Relaxed structures from a DFT study of an O vacancy near the interface of amorphous HfO2 on amorphous InGa3Zn2O8

They can include metastable forms and reference structures, such as a clean host or a free molecule. Learned potentials proposed many of the starting structures, and made any amorphous part.

A periodic cell (Ga30Hf40In10O159Zn20, charge +2), relaxed in r2SCAN:
259
Lattice="11 0 0 0 11 0 0 0 25.96" pbc="T T T"
Ga 0.897 4.769 0.263
O 0.658 1.289 0.363
Ga 1.864 9.307 0.569
O 4.567 5.686 0.745
O 4.337 10.979 0.682
O 0.595 8.001 0.821
O 3.526 8.433 0.906
Zn 4.816 1.878 1.012
O 10.314 5.788 0.988
In 9.715 2.446 1.07
O 7.707 9.931 1.33
Zn 7.305 0.83 1.725
O 1.885 5.503 1.712
O 7.232 5.856 1.718
Zn 7.124 7.956 1.796
In 9.815 9.823 1.813
O 1.087 10.352 1.939
Ga 1.436 1.31 2.089
Zn 5.744 4.586 2.097
Ga 4.551 9.783 2.115
O 3.195 2.038 2.181
O 6.251 2.647 2.179
O 0.63 3.075 2.317
Ga 0.562 6.779 2.292
O 9.086 7.784 2.338
O 9.357 0.87 2.449
In 3.517 6.787 2.442
O 8.959 3.737 2.597
Ga 8.937 5.632 2.561
Zn 2.694 3.848 2.714
O 5.284 8.096 2.869
O 5.81 0.087 3.008
O 1.768 7.874 3.166
O 4.269 4.954 3.412
O 3.393 10.187 3.505
O 10.633 5.833 3.592
Zn 4.093 1.04 3.71
Zn 7.571 2.922 3.653
Ga 1.548 9.691 3.719
Ga 0.182 4.088 3.823
O 1.196 0.84 4.026
O 10.318 9.698 3.979
O 8.207 6.112 4.323
In 10.101 0.856 4.459
In 9.07 8.022 4.486
Ga 6.783 10.738 4.512
O 1.914 4.247 4.589
Ga 5.477 7.952 4.722
O 7.119 8.971 4.74
O 8.04 1.1 4.918
O 3.521 6.984 4.914
O 10.291 3.037 5.037
O 3.753 2.075 5.245
O 6.695 3.645 5.181
Ga 3.443 5.134 5.154
Ga 7.26 5.302 5.629
O 1.617 9.389 5.575
O 5.935 6.549 5.786
In 1.888 1.532 5.916
O 5.908 0.399 5.999
Ga 2.795 8.148 6.11
Zn 5.078 3.065 6.166
O 4.588 8.858 6.35
O 10.827 0.444 6.503
O 9.709 8.061 6.468
Zn 0.019 9.445 6.649
Ga 7.458 1.383 6.731
Ga 10.4 3.61 6.775
O 4.013 4.642 6.856
Ga 4.685 10.587 7.058
O 2.975 0.216 7.317
O 0.99 2.807 7.311
O 10.549 5.351 7.324
O 7.949 5.383 7.379
Zn 5.67 7.435 7.425
O 9.038 2.519 7.509
O 6.297 2.529 7.623
Ga 9.134 6.805 7.654
O 2.055 7.6 7.712
O 8.262 10.997 7.801
Ga 9.941 0.869 8.073
Zn 1.085 5.953 8.121
O 7.365 7.913 8.319
O 0.393 9.941 8.65
O 5.625 10.69 8.664
In 7.67 3.756 8.82
Ga 4.194 4.813 8.764
Ga 7.29 9.715 8.82
Ga 2.17 10.532 8.82
O 4.544 6.874 8.898
Zn 1.797 2.784 8.966
Zn 5.365 1.729 9.14
O 3.763 3.008 9.172
O 10.087 7.25 9.286
Ga 2.863 7.598 9.44
O 2.412 5.633 9.542
O 5.949 4.79 9.562
O 3.418 9.414 9.608
O 1.991 0.939 9.948
O 10.112 1.25 9.882
Ga 10.835 8.85 10.033
O 7.309 2.029 10.082
In 6.285 6.782 10.161
O 9.082 4.358 10.253
O 8.72 9.893 10.279
O 6.288 9.049 10.502
Ga 8.533 0.789 10.712
O 1.209 3.365 10.711
Ga 9.551 6.075 10.669
O 1.403 7.968 10.652
Ga 4.765 10.167 10.725
O 4.864 1.06 10.964
Zn 0.597 0.578 11.192
O 8.117 7.058 11.24
In 3.139 2.232 11.3
Ga 1.87 5.085 11.35
O 0.005 5.576 11.644
Ga 7.832 8.863 11.573
O 3.514 4.241 11.695
Zn 6.348 2.221 11.8
In 10.312 3.373 11.759
O 0.005 9.69 11.821
O 5.251 6.754 11.978
O 7.61 0.706 12.328
Ga 4.88 5.082 12.515
O 4.456 9.712 12.47
O 10.536 1.412 12.598
Ga 1.073 8.117 12.557
O 2.327 1.004 12.827
O 2.063 6.439 12.824
O 6.059 3.714 12.887
Zn 5.527 8.28 13.208
O 1.052 3.753 13.307
O 7.397 9.007 13.307
Zn 10.314 10.589 13.433
O 9.434 4.335 13.495
O 10.467 7.529 13.485
Zn 3.188 10.398 13.685
Hf 0.137 5.561 13.854
O 2.039 8.693 14.093
Hf 1.188 1.998 14.211
Hf 7.133 0.336 14.263
O 4.304 5.206 14.333
O 5.425 1.669 14.52
Zn 8.89 8.135 14.461
Hf 3.16 6.943 14.708
O 8.911 10.357 14.8
O 0.481 0.018 15.049
Hf 5.498 3.713 14.958
O 4.948 7.871 14.973
O 8.048 1.798 15.303
O 10.503 2.406 15.291
O 1.669 5.669 15.268
Hf 9 3.86 15.465
O 5.92 10.368 15.495
O 2.521 2.356 15.627
O 7.067 4.712 15.587
O 10.16 5.551 15.641
O 3.147 10.596 15.613
Hf 9.727 0.766 16.107
O 7.986 7.701 16.101
Hf 4.552 0.9 16.239
Hf 1.445 9.49 16.279
O 2.681 7.678 16.597
O 10.987 7.913 16.633
Hf 6.175 8.632 16.572
O 4.872 3.148 16.743
Hf 0.746 6.003 17.04
O 0.321 3.846 17.162
O 10.394 10.262 17.423
Hf 2.093 2.99 17.482
O 8.681 4.196 17.452
O 5.492 6.949 17.499
Hf 7.09 5.562 17.62
O 6.001 0.956 17.663
Hf 9.262 8.382 17.732
O 7.629 9.609 17.843
O 9.449 1.65 17.897
O 3.513 1.554 18.024
O 2.39 4.934 18.045
O 2.211 9.918 17.997
O 5.053 9.453 18.13
Hf 3.67 7.943 18.477
O 1.033 1.605 18.586
O 8.33 6.765 18.634
Hf 5.365 2.618 18.793
Hf 10.125 3.485 18.792
O 6.19 4.468 18.901
O 10.805 5.663 18.867
O 1.692 7.454 19.072
Hf 10.191 0.287 19.244
Hf 6.514 10.775 19.288
Hf 2.737 0.301 19.464
O 10.19 8.382 19.532
O 7.016 1.928 19.82
O 3.896 6.373 19.774
Hf 1.799 5.571 19.962
O 4.724 0.81 20.081
O 8.87 4.397 20.111
O 8.47 10.655 20.124
O 0.826 3.78 20.21
O 3.296 9.314 20.175
O 0.834 10.689 20.288
O 9.913 1.97 20.449
O 4.356 3.378 20.426
Hf 9.503 6.349 20.414
Hf 0.996 8.671 20.605
O 6.224 9.639 21.02
O 2.432 1.578 21.139
Hf 7.717 3.135 21.269
Hf 4.687 5.241 21.305
O 0.415 6.683 21.297
O 8.125 7.571 21.292
Hf 0.603 2.228 21.524
O 6.665 4.821 21.797
O 2.638 5.457 21.803
Hf 8.204 9.511 21.839
Hf 4.428 8.957 21.919
Hf 4.289 1.922 22.012
O 10.342 9.353 21.982
O 5.337 7.085 22.09
O 2.328 8.317 22.21
O 9.146 5.526 22.373
O 6.287 2.081 22.507
O 4.243 10.886 22.542
O 4.279 3.898 22.938
Hf 7.292 6.559 22.904
O 8.738 2.743 22.975
O 0.504 3.43 23.105
Hf 1.653 6.66 23.143
O 0.485 0.869 23.224
O 7.329 8.567 23.516
O 8.738 10.677 23.507
Hf 10.732 10.086 23.78
Hf 9.676 4.338 23.905
O 3.215 1.661 24.041
O 0.364 8.123 24.008
O 4.344 8.867 24.046
Hf 7.149 2.123 24.412
O 3.172 6.287 24.415
O 5.871 5.857 24.467
O 0.354 5.718 24.561
Hf 3.96 10.811 24.581
O 6.115 0.229 24.67
Hf 1.305 2.139 24.654
O 8.594 6.371 24.659
Hf 4.181 4.402 24.834
O 1.958 10.228 24.958
O 8.086 3.82 25.134
Hf 7.544 9.89 25.154
O 5.472 2.93 25.413
Hf 10.223 7.289 25.43
Hf 4.717 7.383 25.35
O 10.716 3.443 25.523
O 2.366 3.766 25.516
O 9.645 9.35 25.544
Zn 7.269 5.413 25.827
O 8.236 1.199 25.897
O 6.38 8.293 25.951

A periodic cell (Ga30Hf40In10O159Zn20, charge +1, net moment 1 μB), relaxed in r2SCAN:
259
Lattice="11 0 0 0 11 0 0 0 25.96" pbc="T T T"
O 0.677 1.297 0.34
Ga 0.916 4.776 0.258
Ga 1.873 9.321 0.563
O 4.332 10.99 0.659
O 4.567 5.708 0.75
O 0.625 7.995 0.798
O 3.53 8.452 0.908
Zn 4.819 1.888 1.004
O 10.332 5.793 0.965
In 9.715 2.471 1.056
O 7.731 9.947 1.324
Zn 7.32 0.847 1.726
O 1.898 5.511 1.705
O 7.232 5.879 1.712
Zn 7.132 7.976 1.796
In 9.831 9.838 1.809
O 1.085 10.362 1.919
Ga 1.436 1.325 2.08
Zn 5.749 4.601 2.102
Ga 4.553 9.798 2.105
O 3.196 2.05 2.162
O 6.261 2.658 2.151
O 0.624 3.09 2.292
Ga 0.567 6.785 2.281
O 9.103 7.792 2.322
O 9.368 0.892 2.429
In 3.519 6.801 2.466
O 8.946 3.755 2.571
Ga 8.934 5.647 2.558
Zn 2.711 3.857 2.715
O 5.288 8.112 2.865
O 5.809 0.096 2.982
O 1.759 7.891 3.155
O 4.281 4.959 3.411
O 3.386 10.204 3.484
Zn 7.576 2.924 3.644
O 10.631 5.839 3.574
Zn 4.088 1.048 3.705
Ga 1.54 9.709 3.716
Ga 0.189 4.097 3.813
O 1.197 0.853 4.006
O 10.333 9.713 3.96
O 8.2 6.127 4.308
In 10.102 0.871 4.454
In 9.085 8.032 4.478
Ga 6.781 10.745 4.493
O 1.915 4.271 4.562
Ga 5.487 7.967 4.726
O 7.132 8.981 4.715
O 8.03 1.118 4.88
O 3.508 6.988 4.895
O 10.28 3.051 5.015
O 3.738 2.105 5.216
O 6.686 3.652 5.158
Ga 3.447 5.139 5.157
Ga 7.254 5.306 5.612
O 1.628 9.404 5.571
O 5.922 6.549 5.775
In 1.889 1.527 5.919
O 5.894 0.405 5.97
Ga 2.797 8.151 6.107
Zn 5.071 3.069 6.157
O 4.596 8.851 6.343
O 9.731 8.068 6.447
O 10.835 0.459 6.492
Ga 7.449 1.398 6.702
Zn 0.029 9.457 6.654
Ga 10.392 3.626 6.759
O 4.007 4.641 6.856
Ga 4.696 10.579 7.052
O 2.991 0.231 7.315
O 0.991 2.834 7.29
O 10.528 5.368 7.297
O 7.926 5.394 7.362
Zn 5.698 7.41 7.443
O 9.027 2.533 7.486
O 6.283 2.526 7.607
Ga 9.101 6.837 7.643
O 8.26 0.007 7.745
O 2.057 7.595 7.704
Ga 9.923 0.882 8.057
Zn 1.064 5.954 8.114
O 7.404 7.929 8.272
O 0.398 9.946 8.645
O 5.639 10.686 8.655
In 7.654 3.77 8.794
Ga 4.171 4.794 8.768
Ga 7.294 9.719 8.777
Ga 2.178 10.541 8.812
O 4.551 6.857 8.905
Zn 1.775 2.788 8.958
Zn 5.347 1.717 9.132
O 3.745 2.985 9.169
O 10.106 7.243 9.264
Ga 2.873 7.587 9.425
O 2.403 5.622 9.535
O 5.924 4.753 9.575
O 3.418 9.41 9.589
O 10.059 1.277 9.877
O 1.97 0.934 9.956
Ga 10.886 8.816 10.014
O 7.25 2.064 10.082
O 9.068 4.35 10.239
In 6.233 6.72 10.237
O 8.62 9.955 10.253
O 6.229 8.963 10.491
Ga 9.547 6.069 10.636
Ga 8.464 0.816 10.7
O 1.201 3.366 10.704
O 1.434 7.953 10.66
Ga 4.754 10.133 10.731
O 4.847 1.026 10.968
Zn 0.525 0.58 11.131
O 8.111 7.046 11.213
In 3.126 2.224 11.294
Ga 1.864 5.079 11.354
Ga 7.809 8.85 11.52
O 10.987 5.579 11.641
In 10.296 3.366 11.739
O 3.514 4.237 11.698
Zn 6.302 2.252 11.79
O 10.988 9.682 11.799
O 5.277 6.656 12.092
O 7.593 0.787 12.361
O 4.418 9.663 12.476
O 10.591 1.434 12.605
Ga 4.848 4.999 12.648
Ga 1.058 8.104 12.551
O 2.053 6.429 12.828
O 2.379 1.069 12.896
O 5.928 3.56 13.066
Zn 5.534 8.266 13.218
O 1.034 3.783 13.286
O 7.39 9.023 13.255
Zn 10.338 10.64 13.406
O 9.392 4.328 13.488
O 10.462 7.522 13.486
Zn 3.134 10.402 13.64
Hf 0.079 5.554 13.851
O 1.991 8.68 14.1
Hf 1.227 2.076 14.248
Hf 7.133 0.398 14.277
O 4.218 5.132 14.437
Zn 8.89 8.225 14.37
Hf 3.113 6.906 14.698
O 8.909 10.42 14.748
O 5.384 1.588 14.929
O 4.942 7.775 14.975
O 0.483 0.05 15.07
Hf 5.378 3.647 15.171
O 8.059 1.827 15.325
O 10.502 2.45 15.285
O 1.603 5.672 15.257
Hf 8.908 3.88 15.443
O 6.051 10.195 15.421
O 7.018 4.706 15.542
O 2.529 2.636 15.638
O 3.069 10.555 15.565
O 10.116 5.509 15.672
O 8.051 7.776 16.021
Hf 9.745 0.796 16.08
Hf 1.377 9.46 16.256
Hf 4.656 0.364 16.452
Hf 6.202 8.468 16.513
O 2.641 7.661 16.58
O 10.96 7.88 16.666
Hf 0.705 5.976 17.036
O 5.223 3.733 17.161
O 0.306 3.81 17.213
O 10.323 10.223 17.394
Hf 2.101 3.008 17.527
O 8.549 4.098 17.5
O 5.491 6.924 17.599
O 6.143 1.003 17.726
Hf 9.193 8.304 17.741
O 4.861 9.583 17.722
Hf 6.889 5.33 17.771
O 3.625 1.577 17.936
O 9.499 1.638 17.896
O 2.374 4.97 18.017
O 7.518 9.471 17.961
O 2.189 9.899 17.968
Hf 3.617 7.973 18.437
O 1.12 1.49 18.541
O 8.259 6.656 18.585
Hf 10.089 3.473 18.8
Hf 5.391 2.609 18.894
O 10.787 5.646 18.879
O 1.682 7.466 19.078
Hf 10.281 0.268 19.2
Hf 6.646 10.846 19.344
Hf 2.774 0.29 19.422
O 6.241 4.512 19.438
O 10.149 8.317 19.544
O 3.881 6.377 19.736
O 7.075 1.928 19.886
Hf 1.816 5.569 19.954
O 4.764 0.811 20.058
O 0.912 3.729 20.134
O 3.445 9.319 20.092
O 8.559 10.666 20.129
O 8.914 4.376 20.174
O 0.89 10.621 20.263
O 10.007 1.942 20.41
O 4.233 3.336 20.43
Hf 9.481 6.346 20.406
Hf 0.945 8.633 20.615
O 6.274 9.668 21.01
O 2.439 1.499 21.123
Hf 4.753 5.226 21.214
Hf 7.67 3.214 21.312
O 0.412 6.642 21.301
O 8.118 7.577 21.297
Hf 0.642 2.235 21.508
O 2.683 5.471 21.778
Hf 8.241 9.514 21.848
Hf 4.462 8.95 21.89
Hf 4.268 1.921 22.038
O 6.656 4.827 21.988
O 5.357 7.088 22.044
O 10.365 9.337 21.985
O 2.355 8.313 22.14
O 9.146 5.557 22.389
O 6.267 2.083 22.513
O 4.265 10.877 22.529
O 4.284 3.906 22.919
Hf 7.298 6.587 22.936
O 8.732 2.765 22.967
O 0.508 3.447 23.079
Hf 1.691 6.656 23.123
O 0.502 0.88 23.211
O 7.338 8.603 23.517
O 8.778 10.685 23.501
Hf 10.773 10.092 23.787
Hf 9.688 4.352 23.9
O 3.22 1.653 24.014
O 0.407 8.127 23.989
O 4.347 8.857 24.028
Hf 7.143 2.139 24.412
O 3.188 6.305 24.411
O 0.374 5.721 24.536
O 5.878 5.893 24.49
Hf 1.314 2.155 24.642
Hf 3.97 10.796 24.565
O 6.122 0.238 24.658
O 8.603 6.393 24.676
Hf 4.199 4.431 24.806
O 1.957 10.224 24.937
O 8.109 3.825 25.147
Hf 7.569 9.924 25.156
O 5.476 2.947 25.397
Hf 10.256 7.295 25.415
Hf 4.723 7.402 25.379
O 10.735 3.45 25.507
O 2.384 3.78 25.486
O 9.679 9.358 25.532
Zn 7.284 5.415 25.833
O 8.241 1.195 25.873
O 6.38 8.337 25.949

A periodic cell (Ga30Hf40In10O159Zn20, charge +2), relaxed in r2SCAN:
259
Lattice="11 0 0 0 11 0 0 0 25.96" pbc="T T T"
Ga 0.938 4.799 0.222
O 0.713 1.32 0.346
Ga 1.881 9.341 0.553
O 4.585 5.723 0.741
O 4.344 10.99 0.66
O 0.597 8.043 0.83
O 3.529 8.456 0.903
Zn 4.836 1.887 0.998
O 10.355 5.808 0.951
In 9.772 2.455 1.077
O 7.754 9.944 1.32
Zn 7.347 0.842 1.732
O 1.914 5.503 1.69
O 7.252 5.87 1.708
Zn 7.139 7.969 1.79
In 9.851 9.803 1.817
O 1.114 10.368 1.93
Ga 1.472 1.313 2.095
Zn 5.769 4.591 2.07
Ga 4.565 9.794 2.105
O 3.226 2.049 2.185
O 6.267 2.646 2.168
O 0.652 3.064 2.332
Ga 0.588 6.775 2.277
O 9.091 7.772 2.344
O 9.401 0.863 2.437
In 3.544 6.785 2.454
O 8.946 3.728 2.57
Ga 8.954 5.619 2.551
Zn 2.738 3.86 2.722
O 5.297 8.102 2.869
O 5.835 0.083 2.996
O 1.792 7.865 3.161
O 4.326 4.952 3.415
O 3.416 10.192 3.499
O 10.652 5.816 3.564
Zn 4.121 1.047 3.718
Zn 7.578 2.909 3.659
Ga 1.573 9.682 3.719
Ga 0.245 4.091 3.844
O 1.227 0.804 4.026
O 10.352 9.665 3.976
O 8.228 6.064 4.319
In 10.129 0.838 4.452
In 9.085 7.988 4.487
Ga 6.791 10.706 4.506
O 1.97 4.304 4.574
Ga 5.486 7.932 4.731
O 7.136 8.941 4.735
O 8.061 1.052 4.91
O 3.554 6.97 4.921
O 10.333 3.018 5.02
O 6.72 3.563 5.233
Ga 3.527 5.112 5.183
O 3.757 2.042 5.273
Ga 7.259 5.248 5.603
O 1.661 9.367 5.583
O 5.954 6.512 5.769
O 5.911 0.359 6.001
In 1.935 1.352 5.958
Ga 2.829 8.118 6.141
Zn 5.102 2.958 6.248
O 4.63 8.802 6.398
O 10.862 0.38 6.474
O 9.748 7.967 6.462
Zn 0.046 9.37 6.642
Ga 7.481 1.286 6.736
Ga 10.5 3.518 6.772
O 4.122 4.598 6.884
Ga 4.756 10.524 7.135
O 1.084 2.724 7.296
O 3.027 0.116 7.379
O 10.506 5.223 7.428
O 7.902 5.353 7.374
Zn 5.702 7.343 7.446
O 9.09 2.443 7.472
O 6.345 2.413 7.717
Ga 9.085 6.778 7.681
O 2.09 7.529 7.727
O 8.307 10.892 7.746
Ga 9.973 0.744 8.06
Zn 0.966 6.01 8.228
O 7.401 7.846 8.32
O 0.398 9.864 8.629
In 7.79 3.687 8.691
O 5.736 10.617 8.696
Ga 4.261 4.756 8.809
O 4.603 6.724 8.935
Ga 7.382 9.643 8.863
Ga 2.176 10.433 8.87
Zn 1.867 2.69 8.97
O 3.827 2.994 9.24
O 10.132 7.14 9.269
Zn 5.558 1.662 9.369
Ga 2.862 7.52 9.473
O 2.4 5.622 9.597
O 3.461 9.298 9.595
O 10.139 1.163 9.81
O 6.099 4.675 9.753
O 1.987 0.859 9.969
Ga 10.688 8.875 10.046
O 8.836 9.745 10.236
O 7.436 2.095 10.273
In 6.324 6.772 10.251
O 8.844 4.351 10.48
O 6.305 8.976 10.549
O 1.321 7.993 10.649
O 1.215 3.291 10.699
Ga 9.533 6.081 10.733
Ga 4.775 10.074 10.751
Ga 8.657 0.821 10.93
O 4.8 0.904 10.969
Zn 0.569 0.558 11.24
O 8.149 7.112 11.24
In 3.177 2.123 11.325
Ga 1.887 5.006 11.334
Zn 7.074 3.655 11.41
O 0.012 5.466 11.609
Ga 7.801 9.028 11.711
In 10.356 3.329 11.788
O 3.471 4.122 11.818
O 10.965 9.697 11.906
O 5.134 6.66 11.978
O 7.543 0.007 12.228
O 9.973 1.319 12.326
Ga 1.014 8.092 12.531
O 4.365 9.583 12.481
Ga 4.779 5.035 12.65
O 2.083 0.972 12.802
O 2.035 6.376 12.826
O 6.127 3.797 13.002
Zn 5.497 8.176 13.196
O 0.957 3.593 13.335
O 10.453 7.399 13.42
O 7.4 8.517 13.398
Zn 10.091 10.556 13.422
O 9.38 4.35 13.481
Zn 3.048 10.344 13.578
Hf 0.142 5.48 13.835
Hf 6.964 0.564 14.137
O 1.933 8.657 14.099
Hf 1.24 1.951 14.424
Zn 8.819 7.663 14.402
O 4.245 5.152 14.454
Hf 3.069 6.913 14.705
O 8.645 10.572 14.738
O 5.237 1.716 14.832
O 0.289 0.02 15.018
O 4.854 7.829 14.975
Hf 5.532 3.744 15.117
O 7.889 2.039 15.192
O 10.43 2.408 15.249
O 1.607 5.631 15.275
O 5.951 10.341 15.299
Hf 8.913 3.955 15.467
O 7.097 4.912 15.52
O 2.898 10.758 15.468
O 10.105 5.614 15.615
O 2.467 2.652 15.73
Hf 9.556 0.823 16.054
O 7.986 7.72 16.114
Hf 1.292 9.504 16.238
Hf 4.552 0.483 16.395
Hf 6.155 8.598 16.422
O 2.542 7.695 16.563
O 10.885 7.948 16.659
Hf 0.678 6.063 17.03
O 5.307 3.809 17.085
O 0.238 3.874 17.164
O 10.247 10.297 17.367
O 8.515 4.194 17.501
Hf 2.02 3.084 17.61
O 5.459 7.074 17.574
O 4.748 9.67 17.556
O 6.075 1.067 17.671
Hf 6.874 5.486 17.737
Hf 9.124 8.388 17.756
O 9.408 1.704 17.871
O 7.453 9.58 17.902
O 2.132 9.984 17.92
O 3.583 1.675 17.952
O 2.339 5.049 18.004
Hf 3.593 8.041 18.397
O 1.048 1.533 18.541
O 8.229 6.741 18.641
Hf 5.385 2.712 18.844
Hf 10.032 3.537 18.779
O 10.761 5.698 18.862
O 1.654 7.538 19.062
Hf 10.277 0.348 19.167
Hf 6.642 10.957 19.331
Hf 2.775 0.331 19.41
O 6.154 4.66 19.38
O 10.121 8.376 19.539
O 3.855 6.454 19.711
O 7.066 2.032 19.834
Hf 1.805 5.641 19.945
O 4.776 0.87 20.032
O 3.484 9.39 20.032
O 0.94 3.758 20.058
O 8.552 10.738 20.114
O 8.881 4.435 20.161
O 0.875 10.67 20.248
O 9.984 2.017 20.396
O 4.232 3.38 20.401
Hf 9.464 6.393 20.406
Hf 0.899 8.685 20.61
O 6.277 9.723 20.965
O 2.446 1.537 21.099
Hf 4.771 5.275 21.154
Hf 7.695 3.238 21.332
O 0.403 6.682 21.293
O 8.124 7.624 21.312
Hf 0.646 2.28 21.479
O 2.689 5.508 21.753
Hf 8.222 9.565 21.836
Hf 4.469 8.986 21.858
Hf 4.286 1.96 22.011
O 6.665 4.858 21.952
O 5.365 7.125 22.015
O 10.351 9.37 21.984
O 2.366 8.352 22.086
O 9.138 5.575 22.389
O 6.29 2.104 22.5
O 4.282 10.909 22.51
O 4.304 3.934 22.887
Hf 7.293 6.618 22.93
O 8.761 2.769 22.967
O 0.523 3.474 23.054
Hf 1.712 6.699 23.101
O 0.506 0.909 23.188
O 7.309 8.647 23.499
O 8.771 10.72 23.5
Hf 10.771 10.127 23.78
Hf 9.702 4.372 23.89
O 3.235 1.679 23.994
O 0.439 8.168 23.987
O 4.347 8.881 24.008
Hf 7.164 2.159 24.416
O 3.191 6.325 24.4
O 0.386 5.748 24.51
O 5.878 5.921 24.471
Hf 1.33 2.166 24.628
Hf 3.989 10.822 24.55
O 6.134 0.263 24.667
O 8.605 6.462 24.673
Hf 4.216 4.446 24.775
O 1.972 10.26 24.935
O 8.097 3.877 25.097
Hf 7.573 9.931 25.152
O 5.484 2.965 25.397
Hf 10.277 7.317 25.399
Hf 4.718 7.426 25.364
O 10.744 3.465 25.501
O 2.396 3.8 25.456
O 9.683 9.377 25.516
Zn 7.292 5.46 25.816
O 8.258 1.24 25.891
O 6.38 8.348 25.949
